Relaxed structures: I-43m Ca4Al6O13(100) on Fm-3m NaCl(100)

1 cell of Ca4Al6O13(100) on 5 of NaCl(100), with [001] along [01-3]; the film is strained by −0.1% and −0.1% in the plane and +0.1% along its normal. The learned potential PET-MAD placed the film on the substrate, for up to three pairs of terminations. DFT then relaxed up to 6 Å on each side of the interface, with the rest of the substrate held and the rest of the film rigid, and the same atoms of each slab alone.

The interface (30 Al, 20 Ca, 35 Cl, 35 Na and 65 O atoms), relaxed in r2SCAN+rVV10:
185
Lattice="3.9255 7.8509 0 -7.8509 3.9255 0 0 0 53.76" pbc="T T F"
Cl -1.96 1.96 6.504
Cl -5.885 5.886 6.504
Cl -1.96 5.886 6.504
Cl 1.966 5.886 6.504
Cl -1.96 9.811 6.504
Na -7.848 3.925 6.61
Na -3.922 3.925 6.61
Na 0.003 3.924 6.61
Na -3.922 7.85 6.61
Na 0.003 7.85 6.61
Na -1.952 1.968 9.318
Cl -7.848 3.925 9.349
Cl -3.923 3.925 9.349
Cl 0.002 3.925 9.349
Na -5.877 5.893 9.318
Na -1.952 5.893 9.318
Na 1.974 5.893 9.318
Cl -3.923 7.85 9.349
Cl 0.003 7.85 9.349
Na -1.952 9.819 9.318
Na 0 0 12.116
Cl -1.963 1.963 12.116
Na -3.926 3.925 12.116
Na 0 3.925 12.116
Cl -5.888 5.888 12.116
Cl -1.963 5.888 12.116
Cl 1.963 5.888 12.116
Na -3.925 7.851 12.116
Na 0 7.851 12.116
Cl -1.963 9.814 12.116
Cl 0 0 14.892
Na -1.963 1.963 14.892
Cl -3.926 3.925 14.892
Cl 0 3.925 14.892
Na -5.888 5.888 14.892
Na -1.963 5.888 14.892
Na 1.963 5.888 14.892
Cl -3.925 7.851 14.892
Cl 0 7.851 14.892
Na -1.963 9.814 14.892
Na 0 0 17.668
Cl -1.963 1.963 17.668
Na -3.926 3.925 17.668
Na 0 3.925 17.668
Cl -5.888 5.888 17.668
Cl -1.963 5.888 17.668
Cl 1.963 5.888 17.668
Na -3.925 7.851 17.668
Na 0 7.851 17.668
Cl -1.963 9.814 17.668
Na -1.972 9.828 20.316
Cl -0.03 0.021 20.358
Na -5.926 5.84 20.375
Na -1.902 5.836 20.439
Cl -3.955 7.822 20.433
Na -1.95 1.952 20.506
Cl -3.939 3.942 20.516
Cl 0.083 3.907 20.582
Na 1.943 5.959 20.597
Cl -0.05 7.872 20.572
Cl -2.377 10.335 22.927
Na -3.758 7.831 23.043
Cl -1.965 5.669 23.189
Cl -1.865 1.94 23.251
Na -3.918 3.639 23.436
Na -0.014 3.921 23.775
Cl 1.939 5.741 23.755
Na 0.17 7.917 24.093
Na 0.082 0.54 24.288
Cl -5.413 6.057 24.378
O -2.797 8.112 25.094
Al -2.232 9.739 25.107
O -4.524 2.336 25.42
Ca -2.619 6.044 25.807
O -3.518 10.596 25.852
Ca -4.747 8.517 26.163
O -0.501 4.691 26.347
O -0.406 1.423 26.404
O -0.084 7.714 26.433
Al -0.022 9.457 26.913
Al -0.896 2.972 27.096
Al 0.399 6.2 27.132
Al 3.562 7.64 27.065
O 2.183 6.448 27.46
O -4.012 6.781 27.463
O -2.573 2.53 27.605
O -1.255 9.493 28.204
O 0.11 3.189 28.524
O -7.235 3.827 28.544
Ca -5.868 5.831 28.539
O -0.344 6.131 28.712
Ca -2.224 7.476 28.678
Al -2.188 10.525 29.275
Al -0.148 4.595 29.54
Ca -2.791 2.447 30.006
Ca 2.46 6.693 30.027
O -4.86 3.441 30.228
O -3.313 9.535 30.192
O -1.609 4.282 30.437
O 1.323 4.817 30.444
O -5.741 5.971 30.785
O -2.437 7.043 30.785
Al -5.087 4.551 31.574
Al -2.134 5.508 31.569
Al -6.044 7.505 31.57
Al -3.09 8.463 31.574
O 1.801 8.47 31.573
O -3.553 4.852 32.359
O -4.624 8.16 32.359
O 0.612 3.298 32.816
O -6.233 4.021 32.789
O -0.935 5.789 32.812
O -1.943 8.992 32.788
Ca -0.327 1.246 32.925
Ca 0.001 7.841 32.925
Al -0.163 4.544 33.769
Al -2.126 10.432 33.77
Ca -3.462 4.706 34.616
Ca -4.719 8.306 34.615
O -1.408 3.771 34.724
O 1.081 5.319 34.724
O -3.567 10.25 34.749
O -4.612 2.763 34.752
O -0.474 1.155 35.181
O 0.147 7.934 35.181
Al -1.127 2.575 35.97
O -4.088 6.507 35.969
Al 0.801 6.514 35.971
Al -0.156 9.468 35.966
Al -4.096 11.396 35.965
O -2.662 2.272 36.755
O 2.336 6.815 36.755
O 0.019 3.104 37.185
O -6.823 3.826 37.209
O -0.344 5.984 37.185
O -1.351 9.186 37.213
Ca -5.887 5.878 37.321
Ca -2.289 7.134 37.322
Al -0.163 4.544 38.166
Al -2.126 10.432 38.165
Ca -2.756 2.418 39.012
Ca 2.427 6.669 39.012
O -4.807 3.356 39.12
O -1.604 4.362 39.146
O 1.276 4.725 39.148
O -3.371 9.659 39.12
O -5.741 5.971 39.577
O -2.437 7.043 39.577
Al -5.087 4.551 40.367
Al -2.134 5.508 40.361
Al -6.044 7.505 40.362
Al -3.09 8.463 40.366
O 1.801 8.47 40.365
O -3.553 4.852 41.151
O -4.624 8.16 41.151
O -0.881 5.795 41.547
O 0.56 3.258 41.562
O -6.199 4.033 41.611
O -1.96 9.015 41.59
Ca -0.293 1.191 41.739
Ca -0.034 7.857 41.745
Al -0.162 4.535 42.512
Al -2.12 10.441 42.6
Ca -3.565 4.73 43.396
Ca -4.638 8.357 43.414
O -1.434 3.825 43.501
O 1.048 5.268 43.518
O -4.646 2.723 43.629
O -3.574 10.367 43.569
O 0.128 7.952 44.008
O -0.417 1.241 44.09
O -3.633 6.65 44.416
Al -1.404 2.53 44.596
Al 0.704 6.473 44.748
Al 3.755 7.526 44.859
Al -0.203 9.457 44.884
O 2.292 6.774 45.441
O -2.727 2.37 45.607
Ca -2.284 6.911 46.065
O -1.373 9.019 46.111
O -0.16 5.881 46.163
O -6.994 3.567 46.267
Al -2.756 9.818 46.696
Ca 1.897 5.615 47.185
O -3.889 8.68 47.263

The strained slab of I-43m Ca4Al6O13(100) alone (30 Al, 20 Ca and 65 O atoms), relaxed in r2SCAN+rVV10:
115
Lattice="3.9255 7.8509 0 -7.8509 3.9255 0 0 0 35.84" pbc="T T F"
O -2.93 8.118 6.678
Al -2.236 9.633 7.057
O -4.595 2.318 7.36
Ca -2.279 6.285 7.647
O -3.567 10.495 7.673
Ca -4.741 8.538 8.045
O -0.217 1.505 8.313
O -0.492 4.747 8.346
O -0.426 7.637 8.455
Al 3.617 7.691 8.832
Al -0.067 9.419 8.815
Al -0.865 2.974 9
Al 0.38 6.225 9.098
O 2.149 6.55 9.214
O -3.918 6.832 9.211
O -2.537 2.404 9.464
O -1.229 9.495 10.168
O -7.215 3.796 10.359
Ca -5.905 5.808 10.422
O 0.104 3.195 10.463
Ca -2.156 7.46 10.583
O -0.217 6.186 10.736
Al -2.204 10.529 11.184
Al -0.132 4.598 11.479
Ca -2.809 2.443 11.877
Ca 2.417 6.72 11.907
O -4.871 3.464 12.116
O -3.337 9.557 12.107
O -1.628 4.295 12.319
O 1.351 4.814 12.354
O -5.744 5.973 12.686
O -2.44 7.044 12.687
Al -5.09 4.553 13.476
Al -2.137 5.509 13.471
Al -6.047 7.506 13.471
Al -3.093 8.464 13.476
O 1.798 8.471 13.474
O -3.556 4.854 14.261
O -4.627 8.162 14.261
O 0.609 3.3 14.718
O -6.236 4.023 14.691
O -0.938 5.79 14.714
O -1.947 8.993 14.69
Ca -0.33 1.247 14.827
Ca -0.002 7.842 14.826
Al -0.166 4.545 15.671
Al -2.129 10.433 15.671
Ca -3.465 4.707 16.518
Ca -4.722 8.308 16.517
O -1.411 3.772 16.626
O 1.078 5.32 16.625
O -4.615 2.764 16.653
O -3.57 10.251 16.651
O -0.477 1.156 17.083
O 0.144 7.935 17.083
Al -1.131 2.576 17.872
O -4.091 6.508 17.871
Al 0.798 6.515 17.872
Al -0.159 9.469 17.868
Al -4.099 11.398 17.867
O -2.665 2.273 18.657
O 2.332 6.816 18.657
O 0.016 3.105 19.086
O -6.826 3.827 19.11
O -0.347 5.985 19.087
O -1.354 9.188 19.114
Ca -5.89 5.879 19.223
Ca -2.292 7.135 19.224
Al -0.166 4.545 20.067
Al -2.129 10.433 20.067
Ca -2.759 2.419 20.913
Ca 2.424 6.67 20.914
O -4.81 3.358 21.022
O -1.607 4.363 21.048
O 1.273 4.726 21.05
O -3.374 9.66 21.022
O -5.744 5.973 21.479
O -2.44 7.044 21.479
Al -5.09 4.553 22.269
Al -2.137 5.509 22.263
Al -6.047 7.506 22.264
Al -3.093 8.464 22.268
O 1.798 8.471 22.267
O -3.556 4.854 23.053
O -4.627 8.162 23.053
O -0.884 5.796 23.448
O 0.557 3.259 23.464
O -6.202 4.035 23.513
O -1.964 9.017 23.492
Ca -0.296 1.192 23.64
Ca -0.037 7.858 23.647
Al -0.165 4.537 24.414
Al -2.124 10.442 24.502
Ca -3.568 4.731 25.298
Ca -4.641 8.358 25.316
O -1.437 3.826 25.403
O 1.045 5.269 25.42
O -4.65 2.724 25.531
O -3.577 10.368 25.471
O 0.125 7.953 25.91
O -0.421 1.242 25.992
O -3.636 6.651 26.318
Al -1.407 2.532 26.498
Al 0.701 6.474 26.65
Al 3.752 7.527 26.761
Al -0.206 9.458 26.786
O 2.289 6.775 27.343
O -2.73 2.372 27.509
Ca -2.287 6.912 27.967
O -1.376 9.02 28.012
O -0.163 5.882 28.064
O -6.997 3.568 28.169
Al -2.759 9.819 28.598
Ca 1.894 5.617 29.087
O -3.892 8.681 29.165
